Relaxed structures: PtAl with Ni on 1 of 12 Pt sites and Ga on 5 of 12 Al sites

The cell and atoms relaxed within their starting symmetry. The learned potential PET-MAD chose the sites of any additives.

The crystal (Al7Ga5NiPt11), relaxed in r2SCAN:
24
Lattice="6.8929 -0.0023 0.0015 -3.4484 5.9699 0.0025 0.0018 0.0045 8.4418" pbc="T T T"
Al 2.792 2.369 0.447
Al -1.73 4.224 0.445
Al 2.373 5.346 0.448
Pt -0.002 5.966 1.255
Al -0.001 1.991 1.537
Pt 4.502 2.591 2.391
Pt 1.714 3.754 2.397
Pt -2.78 5.591 2.399
Ga 5.222 0.277 3.247
Ga 2.316 1.398 3.252
Ga -0.654 4.284 3.26
Ni -0.001 1.991 4.077
Al 3.452 3.974 4.325
Pt 4.197 1.607 5.188
Pt 1.009 4.541 5.187
Pt -1.737 5.788 5.191
Ga 6.269 0.386 6.05
Ga 1.712 2.249 6.042
Al -1.081 3.365 6.06
Pt 3.453 3.981 6.941
Al 3.449 0.003 7.108
Pt 1.065 0.618 8.045
Pt 5.169 1.77 8.031
Pt 0.648 3.603 8.027
